Relaxed structures from a DFT study of the etch step *RhF2 + *F → RhF3(g) (the Rh is an adatom, and takes F from the terrace) on Rh(111) with 9.1 F per nm² on its terrace

They can include metastable forms and reference structures, such as a clean host or a free molecule. Learned potentials proposed many of the starting structures, and made any amorphous part.

A slab (11 F and 65 Rh atoms), relaxed in r2SCAN+rVV10 with the first 32 atoms held:
76
Lattice="10.7142 0 0 -5.3571 9.2788 0 0 0 22.5" pbc="T T F"
Rh 0 1.546 6
Rh 2.679 1.546 6
Rh 5.357 1.546 6
Rh 8.036 1.546 6
Rh -1.339 3.866 6
Rh 1.339 3.866 6
Rh 4.018 3.866 6
Rh 6.696 3.866 6
Rh -2.679 6.186 6
Rh 0 6.186 6
Rh 2.679 6.186 6
Rh 5.357 6.186 6
Rh -4.018 8.506 6
Rh -1.339 8.506 6
Rh 1.339 8.506 6
Rh 4.018 8.506 6
Rh 1.339 0.773 8.187
Rh 4.018 0.773 8.187
Rh 6.696 0.773 8.187
Rh 9.375 0.773 8.187
Rh 0 3.093 8.187
Rh 2.679 3.093 8.187
Rh 5.357 3.093 8.187
Rh 8.036 3.093 8.187
Rh -1.339 5.413 8.187
Rh 1.339 5.413 8.187
Rh 4.018 5.413 8.187
Rh 6.696 5.413 8.187
Rh -2.679 7.732 8.187
Rh 0 7.732 8.187
Rh 2.679 7.732 8.187
Rh 5.357 7.732 8.187
Rh 2.675 0.001 10.31
Rh -0.003 4.642 10.347
Rh 2.68 4.639 10.303
Rh -4.02 6.962 10.309
Rh 1.336 6.96 10.347
Rh 5.348 0.001 10.386
Rh -1.307 2.314 10.353
Rh 1.348 2.303 10.373
Rh 4.001 2.313 10.385
Rh 6.702 2.316 10.396
Rh -2.684 4.647 10.386
Rh 5.354 4.657 10.385
Rh -1.349 6.964 10.397
Rh 4.037 6.96 10.373
Rh -5.337 9.267 10.362
Rh 2.7 9.254 10.353
Rh 8.061 1.532 12.457
Rh 0.021 1.606 12.52
Rh 2.639 1.607 12.542
Rh 5.426 1.556 12.528
Rh 6.722 3.801 12.528
Rh -1.32 3.878 12.5
Rh 1.344 3.9 12.484
Rh 4.007 3.872 12.504
Rh -2.647 6.168 12.492
Rh -0.008 6.19 12.521
Rh 2.652 6.165 12.483
Rh 5.285 6.19 12.543
Rh -4.017 8.505 12.455
Rh -1.308 8.488 12.492
Rh 1.338 8.483 12.499
Rh 3.977 8.458 12.522
F 4.052 0.812 14.002
F 9.251 0.841 14.031
F 6.679 5.363 14.002
F -2.773 7.786 14.025
F 1.324 1.452 14.175
F 6.243 2.581 14.166
F 4.757 7.402 14.176
F -1.352 3.766 14.4
F 1.419 8.566 14.4
F 3.691 4.056 14.538
Rh 1.966 5.052 14.57
F 0.252 6.041 14.551

A slab (11 F and 65 Rh atoms, net moment 2.4 μB), relaxed in r2SCAN+rVV10 with the first 32 atoms held:
76
Lattice="10.7142 0 0 -5.3571 9.2788 0 0 0 22.5" pbc="T T F"
Rh 0 1.546 6
Rh 2.679 1.546 6
Rh 5.357 1.546 6
Rh 8.036 1.546 6
Rh -1.339 3.866 6
Rh 1.339 3.866 6
Rh 4.018 3.866 6
Rh 6.696 3.866 6
Rh -2.679 6.186 6
Rh 0 6.186 6
Rh 2.679 6.186 6
Rh 5.357 6.186 6
Rh -4.018 8.506 6
Rh -1.339 8.506 6
Rh 1.339 8.506 6
Rh 4.018 8.506 6
Rh 1.339 0.773 8.187
Rh 4.018 0.773 8.187
Rh 6.696 0.773 8.187
Rh 9.375 0.773 8.187
Rh 0 3.093 8.187
Rh 2.679 3.093 8.187
Rh 5.357 3.093 8.187
Rh 8.036 3.093 8.187
Rh -1.339 5.413 8.187
Rh 1.339 5.413 8.187
Rh 4.018 5.413 8.187
Rh 6.696 5.413 8.187
Rh -2.679 7.732 8.187
Rh 0 7.732 8.187
Rh 2.679 7.732 8.187
Rh 5.357 7.732 8.187
Rh 2.674 0.002 10.317
Rh -0.005 4.643 10.347
Rh 2.68 4.639 10.308
Rh 1.333 6.962 10.347
Rh 6.692 6.962 10.317
Rh 5.347 0.002 10.389
Rh -1.31 2.315 10.354
Rh 1.346 2.306 10.372
Rh 4.003 2.313 10.384
Rh 6.702 2.317 10.401
Rh 8.028 4.647 10.389
Rh 5.356 4.655 10.384
Rh -1.348 6.964 10.401
Rh 4.033 6.961 10.373
Rh -5.341 9.27 10.371
Rh 2.697 9.256 10.354
Rh 8.06 1.532 12.46
Rh 0.026 1.604 12.536
Rh 2.639 1.602 12.542
Rh 5.424 1.556 12.532
Rh 6.723 3.803 12.533
Rh -1.318 3.877 12.501
Rh 1.348 3.898 12.487
Rh 4.008 3.872 12.505
Rh -2.648 6.168 12.5
Rh -0.005 6.189 12.523
Rh 2.655 6.163 12.487
Rh 5.29 6.193 12.542
Rh -4.018 8.505 12.462
Rh -1.309 8.488 12.5
Rh 1.34 8.483 12.501
Rh 3.981 8.455 12.537
F 4.072 0.799 14.012
F 9.246 0.845 14.039
F 6.702 5.353 14.012
F -2.776 7.788 14.037
F 1.336 1.478 14.191
F 6.24 2.583 14.17
F 4.734 7.375 14.193
F -1.334 3.764 14.402
F 1.431 8.551 14.402
F 3.687 4.057 14.552
Rh 1.972 5.047 14.587
F 0.267 6.031 14.561

A slab (11 F and 65 Rh atoms), relaxed in r2SCAN+rVV10 with the first 32 atoms held:
76
Lattice="10.7142 0 0 -5.3571 9.2788 0 0 0 22.5" pbc="T T F"
Rh 0 1.546 6
Rh 2.679 1.546 6
Rh 5.357 1.546 6
Rh 8.036 1.546 6
Rh -1.339 3.866 6
Rh 1.339 3.866 6
Rh 4.018 3.866 6
Rh 6.696 3.866 6
Rh -2.679 6.186 6
Rh 0 6.186 6
Rh 2.679 6.186 6
Rh 5.357 6.186 6
Rh -4.018 8.506 6
Rh -1.339 8.506 6
Rh 1.339 8.506 6
Rh 4.018 8.506 6
Rh 1.339 0.773 8.187
Rh 4.018 0.773 8.187
Rh 6.696 0.773 8.187
Rh 9.375 0.773 8.187
Rh 0 3.093 8.187
Rh 2.679 3.093 8.187
Rh 5.357 3.093 8.187
Rh 8.036 3.093 8.187
Rh -1.339 5.413 8.187
Rh 1.339 5.413 8.187
Rh 4.018 5.413 8.187
Rh 6.696 5.413 8.187
Rh -2.679 7.732 8.187
Rh 0 7.732 8.187
Rh 2.679 7.732 8.187
Rh 5.357 7.732 8.187
Rh -2.656 4.649 10.347
Rh 0 4.632 10.345
Rh 2.673 4.636 10.299
Rh -4.017 6.958 10.307
Rh 1.332 6.967 10.344
Rh 4.019 6.965 10.342
Rh -2.678 9.274 10.311
Rh 1.35 2.297 10.374
Rh 4.018 2.299 10.399
Rh 6.703 2.316 10.402
Rh 9.39 2.29 10.394
Rh 5.348 4.649 10.355
Rh -1.35 6.961 10.404
Rh -5.339 9.262 10.369
Rh -0.01 9.261 10.384
Rh 2.7 9.265 10.387
Rh 0.05 1.6 12.531
Rh 2.66 1.606 12.533
Rh 5.404 1.62 12.541
Rh 8.001 1.591 12.539
Rh -1.314 3.87 12.494
Rh 1.349 3.901 12.478
Rh 4.014 3.884 12.512
Rh 6.686 3.91 12.471
Rh -2.66 6.133 12.511
Rh -0.009 6.189 12.521
Rh 2.654 6.164 12.476
Rh 5.305 6.173 12.469
Rh 4 8.399 12.542
Rh -4.008 8.49 12.455
Rh -1.317 8.471 12.511
Rh 1.34 8.477 12.499
F 4.074 0.828 14.006
F 9.359 0.774 13.97
F -2.788 7.83 14.041
F 6.959 5.146 14.1
F 1.344 1.505 14.175
F 6.709 1.9 14.16
F 4.815 7.304 14.165
F -1.253 3.697 14.39
F 1.496 8.426 14.393
F 3.707 4.072 14.546
F 0.244 6.015 14.546
Rh 1.969 5.048 14.568

A slab (11 F and 65 Rh atoms, net moment 2.6 μB), relaxed in r2SCAN+rVV10 with the first 32 atoms held:
76
Lattice="10.7142 0 0 -5.3571 9.2788 0 0 0 22.5" pbc="T T F"
Rh 0 1.546 6
Rh 2.679 1.546 6
Rh 5.357 1.546 6
Rh 8.036 1.546 6
Rh -1.339 3.866 6
Rh 1.339 3.866 6
Rh 4.018 3.866 6
Rh 6.696 3.866 6
Rh -2.679 6.186 6
Rh 0 6.186 6
Rh 2.679 6.186 6
Rh 5.357 6.186 6
Rh -4.018 8.506 6
Rh -1.339 8.506 6
Rh 1.339 8.506 6
Rh 4.018 8.506 6
Rh 1.339 0.773 8.187
Rh 4.018 0.773 8.187
Rh 6.696 0.773 8.187
Rh 9.375 0.773 8.187
Rh 0 3.093 8.187
Rh 2.679 3.093 8.187
Rh 5.357 3.093 8.187
Rh 8.036 3.093 8.187
Rh -1.339 5.413 8.187
Rh 1.339 5.413 8.187
Rh 4.018 5.413 8.187
Rh 6.696 5.413 8.187
Rh -2.679 7.732 8.187
Rh 0 7.732 8.187
Rh 2.679 7.732 8.187
Rh 5.357 7.732 8.187
Rh -2.658 4.65 10.35
Rh -0.002 4.634 10.344
Rh 2.671 4.637 10.304
Rh -4.016 6.958 10.314
Rh 1.33 6.968 10.343
Rh 4.019 6.966 10.348
Rh -2.677 9.274 10.318
Rh 1.348 2.3 10.374
Rh 4.02 2.3 10.4
Rh 6.703 2.317 10.406
Rh 9.389 2.291 10.393
Rh 5.35 4.652 10.358
Rh -1.348 6.96 10.407
Rh -5.339 9.265 10.372
Rh -0.009 9.264 10.385
Rh 2.699 9.266 10.388
Rh 0.05 1.599 12.535
Rh 2.659 1.603 12.534
Rh 5.403 1.619 12.544
Rh 8.006 1.588 12.539
Rh -1.313 3.869 12.495
Rh 1.352 3.901 12.483
Rh 4.014 3.882 12.515
Rh 6.687 3.904 12.472
Rh -2.659 6.135 12.521
Rh -0.007 6.188 12.524
Rh 2.655 6.162 12.48
Rh 5.305 6.173 12.475
Rh 4 8.405 12.545
Rh -4.009 8.492 12.459
Rh -1.318 8.473 12.517
Rh 1.34 8.477 12.499
F 4.085 0.823 14.016
F 9.354 0.774 13.983
F -2.787 7.82 14.049
F 6.947 5.143 14.103
F 1.348 1.512 14.184
F 6.712 1.902 14.162
F 4.814 7.297 14.171
F -1.245 3.704 14.392
F 1.5 8.416 14.394
F 3.701 4.074 14.565
Rh 1.976 5.046 14.59
F 0.263 6.008 14.559

A slab (11 F and 65 Rh atoms), relaxed in r2SCAN+rVV10 with the first 32 atoms held:
76
Lattice="10.7142 0 0 -5.3571 9.2788 0 0 0 22.5" pbc="T T F"
Rh 0 1.546 6
Rh 2.679 1.546 6
Rh 5.357 1.546 6
Rh 8.036 1.546 6
Rh -1.339 3.866 6
Rh 1.339 3.866 6
Rh 4.018 3.866 6
Rh 6.696 3.866 6
Rh -2.679 6.186 6
Rh 0 6.186 6
Rh 2.679 6.186 6
Rh 5.357 6.186 6
Rh -4.018 8.506 6
Rh -1.339 8.506 6
Rh 1.339 8.506 6
Rh 4.018 8.506 6
Rh 1.339 0.773 8.187
Rh 4.018 0.773 8.187
Rh 6.696 0.773 8.187
Rh 9.375 0.773 8.187
Rh 0 3.093 8.187
Rh 2.679 3.093 8.187
Rh 5.357 3.093 8.187
Rh 8.036 3.093 8.187
Rh -1.339 5.413 8.187
Rh 1.339 5.413 8.187
Rh 4.018 5.413 8.187
Rh 6.696 5.413 8.187
Rh -2.679 7.732 8.187
Rh 0 7.732 8.187
Rh 2.679 7.732 8.187
Rh 5.357 7.732 8.187
Rh 8.032 0.002 10.304
Rh -0.015 4.639 10.34
Rh 2.68 4.671 10.344
Rh 6.696 6.947 10.305
Rh 4.012 6.97 10.346
Rh 5.34 9.263 10.342
Rh 1.341 2.301 10.364
Rh 4.015 2.301 10.391
Rh 6.689 2.315 10.403
Rh 9.365 2.309 10.393
Rh -2.681 4.645 10.383
Rh 5.351 4.649 10.387
Rh -1.331 6.961 10.355
Rh 1.34 6.982 10.363
Rh -2.699 9.26 10.355
Rh -0.013 9.25 10.389
Rh 1.327 3.887 12.446
Rh 4.018 8.493 12.441
Rh 0.05 1.609 12.529
Rh 2.64 1.594 12.509
Rh 5.337 1.605 12.492
Rh 8.04 1.599 12.508
Rh -1.335 3.884 12.51
Rh 4.037 3.88 12.528
Rh 6.695 3.907 12.517
Rh -2.662 6.168 12.494
Rh -0.001 6.177 12.501
Rh 5.368 6.185 12.498
Rh -1.34 8.426 12.548
Rh -4.038 8.468 12.468
Rh 1.316 8.492 12.505
Rh 2.686 6.125 12.553
F 4.007 0.809 14.012
F 6.677 0.848 14.02
F 9.403 0.809 13.998
F -2.198 7.34 14.14
F 5.709 7.441 14.107
F 2.63 7.644 14.056
F 1.361 1.519 14.175
F -1.175 3.742 14.404
F 6.597 3.987 14.412
F 0.31 6.011 14.53
F 3.634 3.855 14.562
Rh 1.934 4.876 14.587

A slab (11 F and 65 Rh atoms, net moment 2.4 μB), relaxed in r2SCAN+rVV10 with the first 32 atoms held:
76
Lattice="10.7142 0 0 -5.3571 9.2788 0 0 0 22.5" pbc="T T F"
Rh 0 1.546 6
Rh 2.679 1.546 6
Rh 5.357 1.546 6
Rh 8.036 1.546 6
Rh -1.339 3.866 6
Rh 1.339 3.866 6
Rh 4.018 3.866 6
Rh 6.696 3.866 6
Rh -2.679 6.186 6
Rh 0 6.186 6
Rh 2.679 6.186 6
Rh 5.357 6.186 6
Rh -4.018 8.506 6
Rh -1.339 8.506 6
Rh 1.339 8.506 6
Rh 4.018 8.506 6
Rh 1.339 0.773 8.187
Rh 4.018 0.773 8.187
Rh 6.696 0.773 8.187
Rh 9.375 0.773 8.187
Rh 0 3.093 8.187
Rh 2.679 3.093 8.187
Rh 5.357 3.093 8.187
Rh 8.036 3.093 8.187
Rh -1.339 5.413 8.187
Rh 1.339 5.413 8.187
Rh 4.018 5.413 8.187
Rh 6.696 5.413 8.187
Rh -2.679 7.732 8.187
Rh 0 7.732 8.187
Rh 2.679 7.732 8.187
Rh 5.357 7.732 8.187
Rh 8.034 0 10.32
Rh -0.019 4.643 10.336
Rh 2.678 4.67 10.342
Rh 6.697 6.949 10.309
Rh 1.338 2.302 10.363
Rh 4.015 2.302 10.391
Rh 6.687 2.315 10.406
Rh 9.365 2.31 10.395
Rh -2.681 4.646 10.388
Rh 5.353 4.651 10.39
Rh -1.329 6.962 10.359
Rh 1.337 6.982 10.361
Rh 4.01 6.97 10.35
Rh -2.698 9.261 10.361
Rh -0.012 9.254 10.389
Rh 5.341 9.265 10.35
Rh 1.337 3.888 12.446
Rh 0.055 1.609 12.534
Rh 2.64 1.592 12.511
Rh 5.334 1.603 12.496
Rh 8.039 1.601 12.514
Rh -1.332 3.882 12.511
Rh 4.036 3.882 12.533
Rh 6.694 3.906 12.522
Rh 2.688 6.122 12.543
Rh -2.658 6.165 12.498
Rh 0.001 6.178 12.507
Rh 5.373 6.18 12.5
Rh -4.033 8.471 12.47
Rh 1.317 8.491 12.514
Rh 4.015 8.49 12.462
Rh -1.338 8.429 12.553
F 4.009 0.807 14.023
F 9.405 0.822 14.005
F 6.677 0.851 14.027
F -2.215 7.327 14.149
F 5.682 7.455 14.105
F 2.637 7.654 14.07
F 1.364 1.568 14.187
F -1.147 3.75 14.405
F 6.587 3.971 14.417
F 3.609 3.879 14.598
Rh 1.923 4.876 14.629
F 0.329 6.013 14.563

A slab (11 F and 65 Rh atoms, net moment 2.3 μB), relaxed in r2SCAN+rVV10 with the first 32 atoms held:
76
Lattice="10.7142 0 0 -5.3571 9.2788 0 0 0 22.5" pbc="T T F"
Rh 0 1.546 6
Rh 2.679 1.546 6
Rh 5.357 1.546 6
Rh 8.036 1.546 6
Rh -1.339 3.866 6
Rh 1.339 3.866 6
Rh 4.018 3.866 6
Rh 6.696 3.866 6
Rh -2.679 6.186 6
Rh 0 6.186 6
Rh 2.679 6.186 6
Rh 5.357 6.186 6
Rh -4.018 8.506 6
Rh -1.339 8.506 6
Rh 1.339 8.506 6
Rh 4.018 8.506 6
Rh 1.339 0.773 8.187
Rh 4.018 0.773 8.187
Rh 6.696 0.773 8.187
Rh 9.375 0.773 8.187
Rh 0 3.093 8.187
Rh 2.679 3.093 8.187
Rh 5.357 3.093 8.187
Rh 8.036 3.093 8.187
Rh -1.339 5.413 8.187
Rh 1.339 5.413 8.187
Rh 4.018 5.413 8.187
Rh 6.696 5.413 8.187
Rh -2.679 7.732 8.187
Rh 0 7.732 8.187
Rh 2.679 7.732 8.187
Rh 5.357 7.732 8.187
Rh 2.674 0.002 10.317
Rh -0.006 4.643 10.345
Rh 2.679 4.639 10.308
Rh 1.333 6.962 10.345
Rh 6.692 6.962 10.317
Rh 5.347 0.003 10.388
Rh -1.31 2.315 10.354
Rh 1.345 2.306 10.372
Rh 4.003 2.312 10.384
Rh 6.702 2.317 10.401
Rh 8.028 4.647 10.389
Rh 5.356 4.655 10.383
Rh -1.349 6.964 10.402
Rh 4.033 6.961 10.373
Rh -5.341 9.27 10.372
Rh 2.697 9.256 10.354
Rh 8.06 1.532 12.46
Rh 0.027 1.604 12.537
Rh 2.638 1.601 12.543
Rh 5.424 1.556 12.532
Rh 6.723 3.804 12.533
Rh -1.318 3.876 12.5
Rh 1.35 3.899 12.486
Rh 4.009 3.872 12.506
Rh -2.648 6.168 12.5
Rh -0.005 6.189 12.523
Rh 2.655 6.161 12.485
Rh 5.291 6.194 12.543
Rh -4.017 8.505 12.462
Rh -1.309 8.488 12.5
Rh 1.34 8.482 12.5
Rh 3.982 8.454 12.539
F 4.073 0.798 14.013
F 9.248 0.844 14.038
F 6.705 5.353 14.013
F -2.783 7.792 14.038
F 1.337 1.497 14.194
F 6.239 2.583 14.171
F 4.718 7.364 14.196
F -1.328 3.763 14.402
F 1.435 8.546 14.402
F 3.685 4.058 14.558
Rh 1.975 5.046 14.596
F 0.274 6.027 14.565

A slab (8 F and 64 Rh atoms, net moment 3 μB), relaxed in r2SCAN+rVV10 with the first 32 atoms held:
72
Lattice="10.7142 0 0 -5.3571 9.2788 0 0 0 22.5" pbc="T T F"
Rh 0 1.546 6
Rh 2.679 1.546 6
Rh 5.357 1.546 6
Rh 8.036 1.546 6
Rh -1.339 3.866 6
Rh 1.339 3.866 6
Rh 4.018 3.866 6
Rh 6.696 3.866 6
Rh -2.679 6.186 6
Rh 0 6.186 6
Rh 2.679 6.186 6
Rh 5.357 6.186 6
Rh -4.018 8.506 6
Rh -1.339 8.506 6
Rh 1.339 8.506 6
Rh 4.018 8.506 6
Rh 1.339 0.773 8.187
Rh 4.018 0.773 8.187
Rh 6.696 0.773 8.187
Rh 9.375 0.773 8.187
Rh 0 3.093 8.187
Rh 2.679 3.093 8.187
Rh 5.357 3.093 8.187
Rh 8.036 3.093 8.187
Rh -1.339 5.413 8.187
Rh 1.339 5.413 8.187
Rh 4.018 5.413 8.187
Rh 6.696 5.413 8.187
Rh -2.679 7.732 8.187
Rh 0 7.732 8.187
Rh 2.679 7.732 8.187
Rh 5.357 7.732 8.187
Rh -1.33 2.343 10.342
Rh 4.016 2.321 10.317
Rh 0.014 4.631 10.3
Rh 5.357 4.655 10.345
Rh 1.324 6.94 10.342
Rh -4.014 6.957 10.32
Rh 4.036 6.952 10.347
Rh -5.341 9.266 10.348
Rh -2.692 9.272 10.344
Rh 5.366 0.001 10.427
Rh 1.351 2.292 10.396
Rh 6.7 2.313 10.427
Rh 2.708 4.643 10.397
Rh 8.024 4.644 10.366
Rh -1.349 6.967 10.367
Rh 2.697 9.268 10.357
Rh 4.007 8.511 12.442
Rh 5.402 1.521 12.522
Rh 0.004 1.583 12.522
Rh 2.651 1.565 12.513
Rh 8.073 1.565 12.522
Rh 1.372 3.847 12.482
Rh 6.741 3.846 12.499
Rh -1.278 3.876 12.489
Rh 3.988 3.881 12.513
Rh 0.022 6.129 12.489
Rh -2.653 6.172 12.474
Rh 2.648 6.164 12.522
Rh 5.321 6.174 12.524
Rh -4.024 8.543 12.522
Rh -1.3 8.478 12.499
Rh 1.342 8.464 12.522
F 6.751 5.327 14.046
F -2.59 7.736 14.045
F 3.88 0.895 14.061
F 9.365 1.36 14.15
F 5.182 3.15 14.061
F 2.165 7.448 14.15
F 5.209 7.805 14.062
F -0.656 5.018 14.16

A molecule (3 F and 1 Rh atoms), relaxed in r2SCAN+rVV10:
4
pbc="F F F"
Rh 0.156 -0.271 -0.103
F -0.721 1.249 0.476
F 1.865 0.269 0.223
F -1.3 -1.247 -0.596

A slab (11 F and 65 Rh atoms, net moment 1.6 μB), relaxed in r2SCAN+rVV10 with the first 32 atoms held:
76
Lattice="10.7142 0 0 -5.3571 9.2788 0 0 0 22.5" pbc="T T F"
Rh 0 1.546 6
Rh 2.679 1.546 6
Rh 5.357 1.546 6
Rh 8.036 1.546 6
Rh -1.339 3.866 6
Rh 1.339 3.866 6
Rh 4.018 3.866 6
Rh 6.696 3.866 6
Rh -2.679 6.186 6
Rh 0 6.186 6
Rh 2.679 6.186 6
Rh 5.357 6.186 6
Rh -4.018 8.506 6
Rh -1.339 8.506 6
Rh 1.339 8.506 6
Rh 4.018 8.506 6
Rh 1.339 0.773 8.187
Rh 4.018 0.773 8.187
Rh 6.696 0.773 8.187
Rh 9.375 0.773 8.187
Rh 0 3.093 8.187
Rh 2.679 3.093 8.187
Rh 5.357 3.093 8.187
Rh 8.036 3.093 8.187
Rh -1.339 5.413 8.187
Rh 1.339 5.413 8.187
Rh 4.018 5.413 8.187
Rh 6.696 5.413 8.187
Rh -2.679 7.732 8.187
Rh 0 7.732 8.187
Rh 2.679 7.732 8.187
Rh 5.357 7.732 8.187
Rh 1.349 2.325 10.32
Rh -2.682 4.653 10.348
Rh -4.008 6.951 10.348
Rh 0.022 0.005 10.355
Rh 8.039 0.001 10.401
Rh -1.325 2.336 10.355
Rh 4.012 2.314 10.359
Rh 6.685 2.332 10.361
Rh -0.022 4.647 10.381
Rh 2.674 4.636 10.359
Rh 5.354 4.633 10.374
Rh 1.331 6.941 10.357
Rh 4.025 6.942 10.363
Rh -1.351 6.952 10.35
Rh -2.684 9.254 10.386
Rh -0.02 9.278 10.358
Rh 5.363 1.545 12.502
Rh 8.042 1.514 12.487
Rh 0.003 1.552 12.502
Rh 2.697 1.561 12.536
Rh -1.298 3.81 12.518
Rh 6.657 3.836 12.508
Rh 1.361 3.876 12.534
Rh 4.014 3.863 12.523
Rh -2.678 6.187 12.533
Rh 0.066 6.165 12.518
Rh 2.685 6.191 12.503
Rh 5.313 6.165 12.493
Rh 1.392 8.533 12.488
Rh 3.998 8.525 12.49
Rh -4.056 8.572 12.529
Rh -1.324 8.571 12.518
F 0.18 7.836 14.03
F 8.171 2.823 14.073
F -1.203 5.333 14.055
F 6.476 5.318 14.067
F -2.673 7.883 14.053
F 5.198 8.098 14.096
F 5.412 1.471 14.401
F 2.647 6.27 14.402
F 0.3 1.738 14.535
F 3.764 3.72 14.544
Rh 2.038 2.727 14.583
F 2.039 2.73 16.43

A slab (11 F and 65 Rh atoms, net moment 2 μB), relaxed in r2SCAN+rVV10 with the first 32 atoms held:
76
Lattice="10.7142 0 0 -5.3571 9.2788 0 0 0 22.5" pbc="T T F"
Rh 0 1.546 6
Rh 2.679 1.546 6
Rh 5.357 1.546 6
Rh 8.036 1.546 6
Rh -1.339 3.866 6
Rh 1.339 3.866 6
Rh 4.018 3.866 6
Rh 6.696 3.866 6
Rh -2.679 6.186 6
Rh 0 6.186 6
Rh 2.679 6.186 6
Rh 5.357 6.186 6
Rh -4.018 8.506 6
Rh -1.339 8.506 6
Rh 1.339 8.506 6
Rh 4.018 8.506 6
Rh 1.339 0.773 8.187
Rh 4.018 0.773 8.187
Rh 6.696 0.773 8.187
Rh 9.375 0.773 8.187
Rh 0 3.093 8.187
Rh 2.679 3.093 8.187
Rh 5.357 3.093 8.187
Rh 8.036 3.093 8.187
Rh -1.339 5.413 8.187
Rh 1.339 5.413 8.187
Rh 4.018 5.413 8.187
Rh 6.696 5.413 8.187
Rh -2.679 7.732 8.187
Rh 0 7.732 8.187
Rh 2.679 7.732 8.187
Rh 5.357 7.732 8.187
Rh 2.673 0.006 10.313
Rh 1.369 2.314 10.35
Rh -0.018 4.619 10.329
Rh -2.679 4.659 10.336
Rh 4.031 6.946 10.335
Rh -4.017 6.963 10.315
Rh 0.02 0.009 10.373
Rh 8.054 0.014 10.386
Rh 4.039 2.32 10.364
Rh 6.675 2.335 10.383
Rh 9.36 2.332 10.404
Rh 2.681 4.655 10.356
Rh 5.367 4.655 10.418
Rh -1.366 6.973 10.367
Rh 1.318 6.968 10.358
Rh 0.007 9.259 10.383
Rh 0.004 1.541 12.532
Rh 8.1 1.498 12.509
Rh 5.352 1.587 12.502
Rh -1.254 3.891 12.526
Rh 1.357 3.875 12.482
Rh 4.004 3.897 12.535
Rh 6.666 3.851 12.525
Rh -2.688 6.19 12.475
Rh 0.006 6.156 12.478
Rh 2.651 6.161 12.48
Rh 5.285 6.217 12.543
Rh 1.309 8.391 12.55
Rh -1.342 8.508 12.495
Rh 4.034 8.516 12.477
Rh -4.007 8.553 12.471
Rh 2.65 1.584 12.562
F 6.782 0.684 14.017
F 8.075 3.036 14.015
F 6.673 5.366 14.036
F 4.054 0.923 14.084
F 4.886 7.625 14.122
F -2.767 7.889 14.053
F -0.755 5.255 14.154
F 2.086 7.19 14.164
F 0.199 1.814 14.559
Rh 1.911 2.86 14.617
F 3.659 3.823 14.572
F 1.584 3.227 16.403

A slab (11 F and 65 Rh atoms, net moment 2.4 μB), relaxed in r2SCAN+rVV10 with the first 32 atoms held:
76
Lattice="10.7142 0 0 -5.3571 9.2788 0 0 0 22.5" pbc="T T F"
Rh 0 1.546 6
Rh 2.679 1.546 6
Rh 5.357 1.546 6
Rh 8.036 1.546 6
Rh -1.339 3.866 6
Rh 1.339 3.866 6
Rh 4.018 3.866 6
Rh 6.696 3.866 6
Rh -2.679 6.186 6
Rh 0 6.186 6
Rh 2.679 6.186 6
Rh 5.357 6.186 6
Rh -4.018 8.506 6
Rh -1.339 8.506 6
Rh 1.339 8.506 6
Rh 4.018 8.506 6
Rh 1.339 0.773 8.187
Rh 4.018 0.773 8.187
Rh 6.696 0.773 8.187
Rh 9.375 0.773 8.187
Rh 0 3.093 8.187
Rh 2.679 3.093 8.187
Rh 5.357 3.093 8.187
Rh 8.036 3.093 8.187
Rh -1.339 5.413 8.187
Rh 1.339 5.413 8.187
Rh 4.018 5.413 8.187
Rh 6.696 5.413 8.187
Rh -2.679 7.732 8.187
Rh 0 7.732 8.187
Rh 2.679 7.732 8.187
Rh 5.357 7.732 8.187
Rh 5.339 0.01 10.347
Rh 1.344 2.323 10.315
Rh 0.008 4.655 10.335
Rh -4.015 6.958 10.323
Rh -1.341 6.955 10.328
Rh 0.016 0.005 10.374
Rh -1.33 2.341 10.379
Rh 4.023 2.327 10.356
Rh 6.704 2.34 10.39
Rh 2.686 4.649 10.357
Rh -2.676 4.658 10.352
Rh 5.343 4.658 10.367
Rh 1.332 6.943 10.364
Rh 4.041 6.974 10.423
Rh -2.681 9.258 10.38
Rh 2.679 9.265 10.368
Rh 0.014 1.573 12.498
Rh 2.696 1.553 12.531
Rh 5.366 1.564 12.499
Rh 8.03 1.592 12.502
Rh 6.712 3.839 12.506
Rh -1.309 3.861 12.498
Rh 1.364 3.863 12.514
Rh 4.021 3.862 12.514
Rh 0.035 6.113 12.537
Rh -2.66 6.183 12.466
Rh 2.677 6.18 12.511
Rh 1.339 8.514 12.464
Rh -4.012 8.56 12.511
Rh -1.316 8.564 12.505
Rh 5.347 6.123 12.553
Rh 3.916 8.558 12.558
F -2.669 7.683 14.024
F 5.309 7.794 13.998
F 0.113 7.85 14.029
F 6.395 5.064 14.12
F 8.533 0.507 14.158
F -0.917 4.981 14.16
F 5.462 1.481 14.395
F 2.604 6.281 14.404
F 0.343 1.74 14.527
F 3.795 3.73 14.544
Rh 2.073 2.741 14.58
F 2.065 2.695 16.425
